Relaxed structures from a DFT study of interstitial Cl at the 1/2⟨110⟩ 60° dislocation in Rh (Fm-3m)

They can include metastable forms and reference structures, such as a clean host or a free molecule. Learned potentials proposed many of the starting structures, and made any amorphous part.

The defect in the dipole's cell (ClRh630), relaxed in PBEsol with the first 423 atoms held:
631
Lattice="40.6923 0 -0.6684 1.2043 26.2167 0.6924 0 0 8.0214" pbc="T T T"
Rh 39.639 9.877 -0.299
Rh 22.783 5.244 -0.15
Rh 38.204 7.618 -0.202
Rh 35.098 9.699 -0.171
Rh 36.579 11.949 -0.233
Rh 33.527 14.043 -0.163
Rh 33.828 0.95 -0.06
Rh 30.61 3.037 -0.112
Rh 35.337 3.162 -0.056
Rh 27.461 5.187 -0.125
Rh 32.133 5.243 -0.098
Rh 36.815 5.379 -0.078
Rh 24.398 7.395 -0.107
Rh 29.011 7.377 -0.102
Rh 19.806 7.525 -0.113
Rh 33.62 7.463 -0.122
Rh 25.966 9.565 -0.075
Rh 30.534 9.587 -0.102
Rh 21.406 9.667 -0.066
Rh 32.038 11.811 -0.119
Rh 38.6 1.124 0.007
Rh 40.088 3.338 0.003
Rh 2.021 7.829 0.24
Rh 0.868 5.543 0.703
Rh 36.815 22.917 0.705
Rh 38.303 25.131 0.701
Rh 2.701 1.299 0.774
Rh 40.088 20.876 0.786
Rh 41.566 23.092 0.764
Rh 7.524 1.367 0.937
Rh 4.237 3.482 0.891
Rh 40.325 14.306 0.942
Rh 38.699 18.637 0.91
Rh 12.33 1.321 1.006
Rh 9.119 3.534 1.036
Rh 40.47 7.722 1.049
Rh 38.845 12.043 1.031
Rh 37.264 16.377 1.008
Rh 13.991 3.427 1.091
Rh 5.761 5.64 1.101
Rh 37.373 9.78 1.11
Rh 35.793 14.118 1.095
Rh 25.124 5.201 1.198
Rh 29.797 5.202 1.227
Rh 20.435 5.313 1.179
Rh 34.471 5.305 1.249
Rh 15.682 5.508 1.171
Rh 10.679 5.668 1.161
Rh 22.096 7.448 1.227
Rh 26.704 7.371 1.234
Rh 31.317 7.41 1.23
Rh 35.918 7.533 1.186
Rh 17.535 7.624 1.223
Rh 13.092 7.872 1.235
Rh 32.817 9.634 1.207
Rh 34.31 11.87 1.167
Rh 36.211 1.033 1.312
Rh 32.972 3.09 1.255
Rh 37.709 3.246 1.306
Rh 39.172 5.462 1.281
Rh 8.712 7.89 1.279
Rh 23.683 9.601 1.267
Rh 28.251 9.561 1.252
Rh 19.139 9.757 1.275
Rh 14.644 9.988 1.295
Rh 10.167 10.113 1.344
Rh 16.198 12.118 1.341
Rh 4.257 7.856 1.431
Rh 5.706 10.07 1.444
Rh 7.198 12.293 1.428
Rh 11.697 12.292 1.371
Rh 13.247 14.443 1.402
Rh 8.709 14.504 1.432
Rh 2.382 25.305 1.436
Rh 2.685 12.212 1.54
Rh 4.172 14.444 1.496
Rh 1.112 16.556 1.548
Rh 5.676 16.668 1.478
Rh 10.244 16.691 1.451
Rh 2.59 18.792 1.498
Rh 7.199 18.879 1.478
Rh 11.812 18.861 1.483
Rh 4.077 21.012 1.474
Rh 13.427 21.012 1.526
Rh 8.749 21.069 1.501
Rh 5.6 23.218 1.488
Rh 7.151 25.407 1.544
Rh 1.209 9.975 1.613
Rh 10.326 23.24 1.551
Rh 11.919 25.398 1.622
Rh 35.906 25.035 1.999
Rh 0.304 1.219 2.051
Rh 1.797 3.434 2.077
Rh 37.731 20.793 2.1
Rh 39.194 23.009 2.075
Rh 40.692 25.222 2.07
Rh 5.11 1.342 2.204
Rh 40.986 18.722 2.196
Rh 9.931 1.367 2.315
Rh 6.673 3.512 2.323
Rh 3.327 5.594 2.303
Rh 41.111 12.137 2.288
Rh 39.531 16.474 2.272
Rh 36.434 18.532 2.334
Rh 14.732 1.227 2.363
Rh 16.392 3.313 2.441
Rh 11.568 3.517 2.406
Rh 39.639 9.877 2.374
Rh 36.579 11.949 2.441
Rh 38.059 14.212 2.351
Rh 35.003 16.28 2.438
Rh 22.783 5.244 2.524
Rh 27.461 5.187 2.549
Rh 18.073 5.403 2.511
Rh 13.223 5.612 2.504
Rh 8.193 5.663 2.482
Rh 38.204 7.618 2.472
Rh 35.098 9.699 2.502
Rh 33.527 14.043 2.511
Rh 33.828 0.95 2.613
Rh 30.61 3.037 2.562
Rh 35.337 3.162 2.617
Rh 32.133 5.243 2.576
Rh 36.815 5.379 2.596
Rh 24.398 7.395 2.567
Rh 29.011 7.377 2.572
Rh 19.806 7.525 2.561
Rh 33.62 7.463 2.552
Rh 15.296 7.746 2.563
Rh 10.905 7.923 2.589
Rh 25.966 9.565 2.599
Rh 30.534 9.587 2.572
Rh 21.406 9.667 2.608
Rh 16.886 9.868 2.619
Rh 32.038 11.811 2.554
Rh 38.6 1.124 2.681
Rh 40.088 3.338 2.677
Rh 6.492 7.859 2.666
Rh 7.936 10.096 2.723
Rh 12.404 10.082 2.652
Rh 13.949 12.223 2.691
Rh 9.446 12.31 2.731
Rh 15.511 14.36 2.73
Rh 4.946 12.263 2.812
Rh 6.442 14.485 2.795
Rh 10.978 14.492 2.751
Rh 3.393 16.621 2.843
Rh 7.96 16.694 2.798
Rh 12.528 16.655 2.783
Rh 4.893 18.845 2.82
Rh 14.114 18.809 2.823
Rh 9.506 18.885 2.816
Rh 1.739 20.95 2.801
Rh 6.413 21.054 2.822
Rh 3.238 23.165 2.794
Rh 4.764 25.371 2.82
Rh 2.021 7.829 2.913
Rh 3.464 10.04 2.855
Rh 1.901 14.385 2.884
Rh 11.086 21.055 2.852
Rh 7.963 23.243 2.859
Rh 12.687 23.206 2.908
Rh 9.538 25.418 2.928
Rh 14.3 25.339 2.979
Rh 2.701 1.299 3.447
Rh 0.868 5.543 3.376
Rh 36.815 22.917 3.379
Rh 41.566 23.092 3.438
Rh 38.303 25.131 3.375
Rh 40.088 20.876 3.459
Rh 7.524 1.367 3.611
Rh 4.237 3.482 3.565
Rh 40.325 14.306 3.616
Rh 38.699 18.637 3.584
Rh 12.33 1.321 3.679
Rh 9.119 3.534 3.71
Rh 40.47 7.722 3.722
Rh 38.845 12.043 3.705
Rh 37.264 16.377 3.682
Rh 13.991 3.427 3.765
Rh 15.682 5.508 3.845
Rh 5.761 5.64 3.775
Rh 10.679 5.668 3.835
Rh 37.373 9.78 3.784
Rh 34.31 11.87 3.84
Rh 35.793 14.118 3.769
Rh 32.972 3.09 3.929
Rh 25.124 5.201 3.871
Rh 29.797 5.202 3.901
Rh 20.435 5.313 3.852
Rh 34.471 5.305 3.923
Rh 22.096 7.448 3.901
Rh 26.704 7.371 3.908
Rh 31.317 7.41 3.904
Rh 35.918 7.533 3.86
Rh 17.535 7.624 3.897
Rh 13.092 7.872 3.909
Rh 23.683 9.601 3.941
Rh 28.251 9.561 3.926
Rh 32.817 9.634 3.881
Rh 19.139 9.757 3.949
Rh 36.211 1.033 3.985
Rh 37.709 3.246 3.98
Rh 39.172 5.462 3.955
Rh 8.712 7.89 3.953
Rh 14.644 9.988 3.969
Rh 10.167 10.113 4.018
Rh 16.198 12.118 4.015
Rh 11.697 12.292 4.044
Rh 4.257 7.856 4.105
Rh 5.706 10.07 4.117
Rh 7.198 12.293 4.102
Rh 13.247 14.443 4.076
Rh 8.709 14.504 4.106
Rh 10.244 16.691 4.125
Rh 4.077 21.012 4.148
Rh 2.382 25.305 4.11
Rh 2.685 12.212 4.213
Rh 4.172 14.444 4.17
Rh 1.112 16.556 4.222
Rh 5.676 16.668 4.152
Rh 2.59 18.792 4.172
Rh 7.199 18.879 4.152
Rh 11.812 18.861 4.156
Rh 13.427 21.012 4.2
Rh 8.749 21.069 4.175
Rh 5.6 23.218 4.161
Rh 10.326 23.24 4.225
Rh 7.151 25.407 4.217
Rh 1.209 9.975 4.286
Rh 11.919 25.398 4.295
Rh 0.304 1.219 4.725
Rh 39.194 23.009 4.749
Rh 35.906 25.035 4.672
Rh 40.692 25.222 4.744
Rh 1.797 3.434 4.751
Rh 37.731 20.793 4.774
Rh 5.11 1.342 4.877
Rh 39.531 16.474 4.946
Rh 40.986 18.722 4.87
Rh 14.732 1.227 5.036
Rh 9.931 1.367 4.989
Rh 6.672 3.512 4.996
Rh 3.327 5.594 4.977
Rh 39.639 9.877 5.048
Rh 41.111 12.137 4.962
Rh 38.059 14.212 5.025
Rh 36.434 18.532 5.008
Rh 16.392 3.313 5.115
Rh 11.568 3.517 5.079
Rh 38.204 7.618 5.146
Rh 36.579 11.949 5.114
Rh 35.003 16.28 5.112
Rh 30.61 3.037 5.236
Rh 22.783 5.244 5.198
Rh 27.461 5.187 5.223
Rh 32.133 5.243 5.25
Rh 18.073 5.403 5.184
Rh 13.223 5.612 5.177
Rh 8.193 5.663 5.156
Rh 24.398 7.395 5.241
Rh 29.011 7.377 5.246
Rh 19.806 7.525 5.234
Rh 33.62 7.463 5.226
Rh 15.296 7.746 5.237
Rh 30.534 9.587 5.246
Rh 35.098 9.699 5.176
Rh 32.038 11.811 5.228
Rh 33.527 14.043 5.185
Rh 33.828 0.95 5.287
Rh 35.337 3.162 5.291
Rh 40.088 3.338 5.35
Rh 36.815 5.379 5.27
Rh 6.492 7.859 5.34
Rh 10.905 7.923 5.263
Rh 25.966 9.565 5.272
Rh 21.406 9.667 5.282
Rh 16.886 9.868 5.293
Rh 12.404 10.082 5.325
Rh 38.6 1.124 5.354
Rh 7.936 10.096 5.397
Rh 13.949 12.223 5.365
Rh 9.446 12.31 5.404
Rh 15.511 14.36 5.403
Rh 10.978 14.492 5.425
Rh 3.464 10.04 5.529
Rh 4.946 12.263 5.486
Rh 6.442 14.485 5.469
Rh 3.393 16.621 5.517
Rh 7.96 16.694 5.472
Rh 12.528 16.655 5.456
Rh 4.893 18.845 5.494
Rh 14.114 18.809 5.497
Rh 9.506 18.885 5.49
Rh 1.739 20.95 5.475
Rh 6.413 21.054 5.496
Rh 11.086 21.055 5.526
Rh 3.238 23.165 5.468
Rh 7.963 23.243 5.533
Rh 4.764 25.371 5.494
Rh 2.021 7.829 5.587
Rh 1.901 14.385 5.557
Rh 12.687 23.206 5.582
Rh 9.538 25.418 5.602
Rh 14.3 25.339 5.653
Rh 0.868 5.543 6.05
Rh 38.303 25.131 6.049
Rh 2.701 1.299 6.121
Rh 40.088 20.876 6.133
Rh 36.815 22.917 6.052
Rh 41.566 23.092 6.112
Rh 4.237 3.482 6.239
Rh 7.524 1.367 6.284
Rh 40.325 14.306 6.29
Rh 38.699 18.637 6.258
Rh 12.33 1.321 6.353
Rh 13.991 3.427 6.438
Rh 9.119 3.534 6.383
Rh 5.761 5.64 6.449
Rh 40.47 7.722 6.396
Rh 38.845 12.043 6.378
Rh 35.793 14.118 6.442
Rh 37.264 16.377 6.356
Rh 25.124 5.201 6.545
Rh 20.435 5.313 6.526
Rh 15.682 5.508 6.518
Rh 10.679 5.668 6.509
Rh 35.918 7.533 6.533
Rh 37.373 9.78 6.457
Rh 34.31 11.87 6.514
Rh 32.972 3.09 6.603
Rh 29.797 5.202 6.575
Rh 34.471 5.305 6.596
Rh 39.172 5.462 6.629
Rh 22.096 7.448 6.574
Rh 26.704 7.371 6.581
Rh 31.317 7.41 6.577
Rh 17.535 7.624 6.571
Rh 8.712 7.89 6.627
Rh 13.092 7.872 6.583
Rh 23.683 9.601 6.614
Rh 28.251 9.561 6.599
Rh 32.817 9.634 6.554
Rh 19.139 9.757 6.622
Rh 14.644 9.988 6.643
Rh 36.211 1.033 6.659
Rh 37.709 3.246 6.654
Rh 10.167 10.113 6.691
Rh 16.198 12.118 6.689
Rh 11.697 12.292 6.718
Rh 4.257 7.856 6.778
Rh 5.706 10.071 6.791
Rh 7.198 12.293 6.775
Rh 4.172 14.444 6.843
Rh 13.247 14.443 6.75
Rh 8.709 14.504 6.78
Rh 5.676 16.668 6.826
Rh 10.244 16.691 6.799
Rh 2.59 18.792 6.846
Rh 7.199 18.879 6.826
Rh 11.812 18.861 6.83
Rh 4.077 21.012 6.821
Rh 8.749 21.069 6.848
Rh 5.6 23.218 6.835
Rh 2.382 25.305 6.784
Rh 2.685 12.212 6.887
Rh 1.112 16.556 6.895
Rh 13.427 21.012 6.874
Rh 10.326 23.24 6.898
Rh 7.151 25.407 6.891
Rh 1.209 9.975 6.96
Rh 11.919 25.398 6.969
Rh 35.906 25.035 7.346
Rh 0.304 1.219 7.398
Rh 1.797 3.434 7.424
Rh 37.731 20.793 7.447
Rh 39.194 23.009 7.422
Rh 40.692 25.222 7.417
Rh 40.986 18.722 7.544
Rh 5.11 1.342 7.551
Rh 41.111 12.137 7.635
Rh 39.531 16.474 7.62
Rh 14.732 1.227 7.71
Rh 9.931 1.367 7.662
Rh 6.672 3.512 7.67
Rh 3.327 5.594 7.651
Rh 38.059 14.212 7.698
Rh 36.434 18.532 7.681
Rh 16.392 3.313 7.788
Rh 11.568 3.517 7.753
Rh 8.193 5.663 7.829
Rh 35.003 16.28 7.785
Rh 18.073 5.403 7.858
Rh 13.223 5.612 7.851
Rh 15.296 7.746 7.911
Rh 10.905 7.924 7.936
Rh 6.492 7.859 8.014
Rh 16.886 9.868 7.967
Rh 12.404 10.082 7.999
Rh 13.949 12.223 8.038
Rh 7.936 10.096 8.07
Rh 9.446 12.31 8.078
Rh 15.511 14.36 8.078
Rh 6.442 14.485 8.143
Rh 10.978 14.492 8.1
Rh 7.96 16.694 8.146
Rh 12.528 16.655 8.131
Rh 1.739 20.95 8.149
Rh 3.238 23.165 8.142
Rh 3.464 10.04 8.202
Rh 4.946 12.263 8.16
Rh 1.901 14.385 8.232
Rh 3.393 16.621 8.191
Rh 4.893 18.845 8.168
Rh 14.114 18.809 8.171
Rh 9.506 18.885 8.164
Rh 6.413 21.054 8.171
Rh 11.086 21.055 8.2
Rh 7.963 23.243 8.207
Rh 4.764 25.371 8.168
Rh 12.687 23.206 8.256
Rh 14.3 25.339 8.327
Rh 9.538 25.418 8.276
Rh 19.514 1.02 -0.276
Rh 24.302 0.838 -0.209
Rh 25.888 3.01 -0.157
Rh 21.159 3.115 -0.201
Rh 29.082 0.862 -0.134
Rh 27.502 11.743 -0.061
Rh 29.013 13.951 -0.06
Rh 22.962 11.812 -0.03
Rh 24.512 13.958 -0.003
Rh 26.043 16.132 0.011
Rh 23.115 18.35 0.121
Rh 27.53 18.368 0.073
Rh 22.168 22.852 0.287
Rh 30.58 20.605 0.355
Rh 23.859 24.954 0.399
Rh 25.991 20.592 0.535
Rh 27.3 22.762 0.458
Rh 28.763 24.915 0.507
Rh 32.044 22.782 0.563
Rh 33.531 24.97 0.625
Rh 35.381 20.71 0.697
Rh 17.125 1.126 1.043
Rh 21.909 0.919 1.094
Rh 18.78 3.211 1.118
Rh 34.198 18.424 1.109
Rh 26.676 0.819 1.16
Rh 31.456 0.895 1.245
Rh 23.526 3.043 1.158
Rh 28.246 3.01 1.206
Rh 29.769 11.764 1.25
Rh 31.268 13.979 1.227
Rh 32.753 16.201 1.178
Rh 25.233 11.758 1.292
Rh 20.699 11.894 1.317
Rh 26.764 13.939 1.306
Rh 28.276 16.146 1.305
Rh 29.751 18.353 1.343
Rh 22.257 14.031 1.355
Rh 17.761 14.25 1.38
Rh 23.802 16.159 1.386
Rh 19.32 16.389 1.425
Rh 14.801 16.586 1.441
Rh 25.318 18.284 1.431
Rh 20.908 18.523 1.474
Rh 16.388 18.727 1.486
Rh 22.652 20.638 1.536
Rh 18.039 20.857 1.549
Rh 28.273 20.577 1.648
Rh 19.767 22.965 1.608
Rh 15.037 23.148 1.587
Rh 24.588 22.742 1.676
Rh 21.455 25.046 1.693
Rh 16.676 25.256 1.66
Rh 29.65 22.752 1.835
Rh 26.295 24.839 1.8
Rh 33.002 20.657 1.851
Rh 31.139 24.924 1.902
Rh 34.454 22.837 1.994
Rh 19.517 1.02 2.398
Rh 24.296 0.835 2.461
Rh 29.052 0.836 2.537
Rh 25.885 3.005 2.516
Rh 21.157 3.119 2.473
Rh 27.501 11.745 2.611
Rh 22.962 11.811 2.644
Rh 29.015 13.947 2.61
Rh 30.511 16.154 2.584
Rh 31.98 18.36 2.563
Rh 18.446 12.001 2.666
Rh 24.511 13.951 2.671
Rh 20.007 14.138 2.704
Rh 26.05 16.111 2.683
Rh 21.563 16.275 2.743
Rh 27.523 18.37 2.741
Rh 17.067 16.494 2.77
Rh 23.137 18.417 2.795
Rh 18.653 18.626 2.818
Rh 24.925 20.475 2.851
Rh 20.346 20.756 2.878
Rh 15.727 20.946 2.873
Rh 17.399 23.064 2.936
Rh 30.661 20.599 3.023
Rh 22.17 22.849 2.96
Rh 19.065 25.155 3.011
Rh 26.995 22.539 3.116
Rh 23.868 24.931 3.072
Rh 32.066 22.79 3.235
Rh 28.683 24.839 3.176
Rh 33.536 24.973 3.296
Rh 35.369 20.711 3.37
Rh 17.125 1.126 3.717
Rh 26.666 0.815 3.829
Rh 21.91 0.916 3.764
Rh 23.526 3.042 3.831
Rh 18.78 3.211 3.792
Rh 34.196 18.426 3.786
Rh 31.46 0.899 3.916
Rh 28.244 3.007 3.877
Rh 29.769 11.765 3.924
Rh 31.268 13.98 3.904
Rh 32.752 16.202 3.855
Rh 25.233 11.756 3.968
Rh 20.699 11.895 3.991
Rh 26.765 13.933 3.981
Rh 22.257 14.033 4.024
Rh 28.278 16.14 3.979
Rh 29.768 18.333 3.994
Rh 17.761 14.25 4.055
Rh 23.801 16.158 4.06
Rh 19.318 16.386 4.094
Rh 14.801 16.586 4.114
Rh 25.335 18.261 4.084
Rh 20.903 18.52 4.147
Rh 16.387 18.727 4.159
Rh 22.655 20.624 4.213
Rh 18.041 20.855 4.206
Rh 28.392 20.54 4.254
Rh 24.544 22.7 4.345
Rh 19.767 22.965 4.282
Rh 15.038 23.148 4.261
Rh 16.677 25.256 4.333
Rh 21.456 25.045 4.367
Rh 32.99 20.663 4.538
Rh 29.668 22.762 4.488
Rh 26.269 24.833 4.468
Rh 31.152 24.931 4.569
Rh 34.453 22.839 4.671
Rh 24.292 0.838 5.134
Rh 19.515 1.02 5.071
Rh 21.159 3.116 5.146
Rh 26.071 20.586 5.099
Rh 29.08 0.86 5.211
Rh 25.887 3.009 5.189
Rh 31.971 18.372 5.247
Rh 27.502 11.744 5.286
Rh 22.962 11.811 5.317
Rh 18.446 11.999 5.339
Rh 29.014 13.95 5.285
Rh 24.513 13.956 5.344
Rh 30.509 16.16 5.265
Rh 20.008 14.14 5.378
Rh 26.05 16.111 5.363
Rh 21.553 16.254 5.417
Rh 17.065 16.493 5.444
Rh 27.553 18.352 5.399
Rh 23.109 18.352 5.454
Rh 18.648 18.625 5.49
Rh 20.317 20.746 5.536
Rh 15.732 20.945 5.545
Rh 22.153 22.842 5.633
Rh 17.394 23.061 5.609
Rh 30.606 20.617 5.708
Rh 23.849 24.935 5.745
Rh 19.059 25.154 5.685
Rh 27.267 22.779 5.818
Rh 28.766 24.913 5.84
Rh 32.051 22.791 5.911
Rh 35.37 20.711 6.046
Rh 33.534 24.972 5.97
Rh 21.901 0.923 6.437
Rh 17.124 1.126 6.39
Rh 26.692 0.839 6.504
Rh 23.529 3.039 6.505
Rh 18.779 3.212 6.466
Rh 32.752 16.203 6.527
Rh 34.194 18.428 6.46
Rh 31.461 0.897 6.591
Rh 28.252 3.017 6.552
Rh 25.232 11.76 6.641
Rh 29.769 11.766 6.598
Rh 31.267 13.981 6.577
Rh 20.699 11.895 6.665
Rh 26.769 13.927 6.657
Rh 22.26 14.032 6.7
Rh 17.759 14.245 6.728
Rh 28.274 16.142 6.657
Rh 23.805 16.159 6.73
Rh 25.333 18.316 6.74
Rh 29.747 18.373 6.694
Rh 19.311 16.379 6.77
Rh 14.801 16.585 6.788
Rh 20.878 18.491 6.821
Rh 16.388 18.725 6.833
Cl 24.666 20.642 6.799
Rh 22.484 20.549 6.891
Rh 28.178 20.591 6.943
Rh 18.031 20.855 6.888
Rh 15.037 23.147 6.934
Rh 19.763 22.96 6.956
Rh 21.45 25.042 7.041
Rh 16.677 25.255 7.007
Rh 24.709 22.877 7.057
Rh 32.96 20.658 7.202
Rh 29.643 22.754 7.16
Rh 26.353 24.896 7.15
Rh 31.15 24.93 7.247
Rh 34.438 22.832 7.344
Rh 30.508 16.163 7.933
Rh 31.972 18.365 7.918
Rh 18.446 11.999 8.013
Rh 20.009 14.139 8.053
Rh 21.555 16.253 8.091
Rh 17.066 16.494 8.118
Rh 18.65 18.628 8.171
Rh 20.319 20.755 8.243
Rh 15.732 20.945 8.221
Rh 17.393 23.061 8.284
Rh 19.058 25.154 8.358

The defect in the perfect supercell (ClRh243), relaxed in PBEsol with the first 33 atoms held:
244
Lattice="20.8401 0 1.3369 11.5778 19.6482 1.3369 0 0 8.0214" pbc="T T T"
Rh 5.403 4.366 1.337
Rh 11.578 6.549 1.337
Rh 6.175 2.183 2.674
Rh 3.087 4.366 2.674
Rh 7.719 4.366 2.674
Rh 23.156 6.549 2.674
Rh 15.437 8.733 2.674
Rh 20.068 8.733 2.674
Rh 16.981 10.916 2.674
Rh 5.403 4.366 4.011
Rh 11.578 6.549 4.011
Rh 20.84 6.549 4.011
Rh 17.753 8.733 4.011
Rh 6.175 2.183 5.348
Rh 3.087 4.366 5.348
Rh 7.719 4.366 5.348
Rh 23.156 6.549 5.348
Rh 15.437 8.733 5.348
Rh 20.068 8.733 5.348
Rh 16.981 10.916 5.348
Rh 5.403 4.366 6.685
Rh 11.578 6.549 6.685
Rh 20.84 6.549 6.685
Rh 17.753 8.733 6.685
Rh 6.175 2.183 8.021
Rh 3.087 4.366 8.021
Rh 7.719 4.366 8.021
Rh 23.156 6.549 8.021
Rh 15.437 8.733 8.021
Rh 20.068 8.733 8.021
Rh 16.981 10.916 8.021
Rh 20.84 6.549 9.358
Rh 17.753 8.733 9.358
Rh 2.327 0.005 1.337
Rh 6.944 0.002 1.338
Rh 11.566 0.009 1.338
Rh 16.208 0.071 1.338
Rh 3.863 2.185 1.338
Rh 8.487 2.186 1.338
Rh 13.111 2.206 1.338
Rh 17.761 2.214 1.338
Rh 10.032 4.366 1.337
Rh 14.662 4.383 1.337
Rh 6.947 6.543 1.337
Rh 16.209 6.556 1.337
Rh 8.494 8.716 1.338
Rh 13.124 8.733 1.337
Rh 10.044 10.893 1.337
Rh 14.668 10.913 1.337
Rh 11.59 13.09 1.337
Rh 13.145 15.28 1.337
Rh 0.02 0.014 2.678
Rh 4.636 0.002 2.674
Rh 9.255 0.005 2.674
Rh 13.874 0.055 2.701
Rh 18.564 0.057 2.671
Rh 1.551 2.189 2.675
Rh 10.8 2.188 2.675
Rh 15.432 2.216 2.678
Rh 20.082 2.202 2.677
Rh 12.345 4.376 2.674
Rh 16.98 4.38 2.674
Rh 21.617 4.374 2.674
Rh 4.631 6.544 2.674
Rh 9.264 6.542 2.673
Rh 13.892 6.558 2.673
Rh 18.525 6.554 2.675
Rh 6.175 8.718 2.674
Rh 10.811 8.723 2.674
Rh 24.695 8.72 2.674
Rh 7.723 10.883 2.676
Rh 12.356 10.911 2.673
Rh 21.603 10.908 2.674
Rh 26.235 10.885 2.674
Rh 9.28 13.046 2.697
Rh 27.787 13.028 2.674
Rh 13.902 13.095 2.673
Rh 18.521 13.096 2.674
Rh 23.131 13.081 2.674
Rh 29.532 15.138 2.671
Rh 10.862 15.282 2.697
Rh 15.445 15.281 2.675
Rh 20.055 15.281 2.674
Rh 24.636 15.261 2.675
Cl 27.786 16.374 2.675
Rh 12.379 17.471 2.678
Rh 16.984 17.466 2.673
Rh 21.588 17.468 2.675
Rh 30.938 17.487 2.674
Rh 26.041 17.61 2.679
Rh 2.328 0.004 4.011
Rh 6.945 0.002 4.011
Rh 11.56 0.012 4.017
Rh 16.193 0.061 4.025
Rh 3.863 2.185 4.011
Rh 8.488 2.185 4.011
Rh 13.11 2.208 4.015
Rh 17.759 2.209 4.015
Rh 10.032 4.367 4.011
Rh 14.659 4.386 4.011
Rh 19.299 4.376 4.011
Rh 6.948 6.542 4.011
Rh 16.208 6.557 4.011
Rh 8.496 8.713 4.011
Rh 13.124 8.732 4.011
Rh 22.378 8.724 4.011
Rh 10.045 10.893 4.012
Rh 14.668 10.914 4.01
Rh 19.292 10.914 4.011
Rh 23.914 10.896 4.014
Rh 25.432 13.041 4.007
Rh 11.595 13.087 4.015
Rh 16.211 13.098 4.01
Rh 20.828 13.094 4.011
Rh 13.145 15.278 4.013
Rh 17.751 15.281 4.01
Rh 22.354 15.276 4.015
Rh 14.682 17.466 4.011
Rh 19.288 17.467 4.011
Rh 23.872 17.466 4.037
Rh 26.907 15.129 4.16
Rh 28.663 17.62 4.16
Rh 0.021 0.014 5.345
Rh 4.637 0.001 5.348
Rh 9.251 0.004 5.349
Rh 18.535 0.017 5.349
Rh 1.551 2.189 5.348
Rh 10.8 2.192 5.349
Rh 15.433 2.215 5.349
Rh 20.075 2.193 5.348
Rh 12.344 4.38 5.348
Rh 16.979 4.381 5.348
Rh 21.614 4.369 5.348
Rh 4.631 6.545 5.348
Rh 9.265 6.541 5.348
Rh 13.891 6.558 5.348
Rh 18.524 6.554 5.348
Rh 6.176 8.717 5.348
Rh 10.812 8.718 5.348
Rh 24.696 8.723 5.348
Rh 7.723 10.884 5.348
Rh 12.356 10.907 5.347
Rh 21.605 10.909 5.348
Rh 9.278 13.073 5.346
Rh 13.904 13.095 5.347
Rh 18.519 13.098 5.348
Rh 10.834 15.276 5.347
Rh 15.45 15.281 5.348
Rh 20.052 15.281 5.348
Rh 12.378 17.472 5.348
Rh 16.983 17.466 5.348
Rh 13.877 0.026 5.35
Rh 26.237 10.89 5.351
Rh 27.802 13.038 5.361
Rh 23.135 13.085 5.351
Rh 24.639 15.278 5.363
Rh 29.362 15.259 5.37
Rh 21.588 17.47 5.351
Rh 26.21 17.49 5.373
Rh 30.934 17.469 5.36
Rh 2.327 0.005 6.685
Rh 6.945 0.001 6.686
Rh 11.56 0.012 6.682
Rh 16.193 0.061 6.673
Rh 3.864 2.185 6.685
Rh 8.488 2.185 6.686
Rh 13.11 2.206 6.684
Rh 17.758 2.209 6.683
Rh 10.032 4.366 6.685
Rh 14.66 4.386 6.685
Rh 19.299 4.376 6.685
Rh 6.948 6.542 6.685
Rh 16.208 6.557 6.685
Rh 8.496 8.713 6.685
Rh 13.124 8.732 6.685
Rh 22.381 8.729 6.684
Rh 10.046 10.891 6.682
Rh 14.668 10.914 6.684
Rh 19.293 10.914 6.684
Rh 23.921 10.905 6.684
Rh 11.595 13.087 6.68
Rh 16.21 13.097 6.685
Rh 20.827 13.095 6.685
Rh 25.46 13.082 6.685
Rh 13.145 15.278 6.682
Rh 17.75 15.281 6.686
Rh 22.355 15.275 6.686
Rh 27.014 15.28 6.685
Rh 14.681 17.466 6.685
Rh 19.283 17.466 6.685
Rh 23.899 17.471 6.687
Rh 28.56 17.467 6.686
Rh 0.024 0.018 8.022
Rh 4.635 0.003 8.022
Rh 9.254 0.004 8.023
Rh 13.875 0.053 8
Rh 18.564 0.058 8.026
Rh 1.553 2.191 8.022
Rh 10.8 2.188 8.023
Rh 15.432 2.216 8.02
Rh 20.082 2.203 8.019
Rh 12.345 4.376 8.022
Rh 16.98 4.381 8.022
Rh 21.617 4.374 8.022
Rh 4.631 6.545 8.021
Rh 9.264 6.542 8.023
Rh 13.892 6.557 8.023
Rh 18.524 6.555 8.022
Rh 6.175 8.719 8.022
Rh 10.81 8.723 8.022
Rh 24.696 8.723 8.021
Rh 7.723 10.883 8.019
Rh 12.356 10.91 8.021
Rh 21.604 10.91 8.021
Rh 26.236 10.89 8.019
Rh 9.282 13.044 7.996
Rh 27.803 13.038 8.008
Rh 13.9 13.094 8.022
Rh 18.519 13.098 8.022
Rh 23.135 13.085 8.018
Rh 10.862 15.282 7.997
Rh 15.445 15.28 8.022
Rh 20.051 15.281 8.022
Rh 24.64 15.278 8.011
Rh 29.363 15.258 7.997
Rh 12.38 17.471 8.019
Rh 16.982 17.466 8.023
Rh 21.588 17.469 8.02
Rh 26.212 17.488 8.002
Rh 30.934 17.469 8.008
Rh 26.91 15.127 9.21
Rh 28.667 17.618 9.211
Rh 23.871 17.466 9.337
Rh 19.301 4.378 9.358
Rh 22.378 8.725 9.358
Rh 19.293 10.914 9.358
Rh 23.914 10.897 9.356
Rh 25.431 13.042 9.362
Rh 16.211 13.097 9.358
Rh 20.828 13.094 9.359
Rh 17.749 15.281 9.36
Rh 22.354 15.276 9.356
Rh 14.678 17.466 9.359
Rh 19.288 17.466 9.358
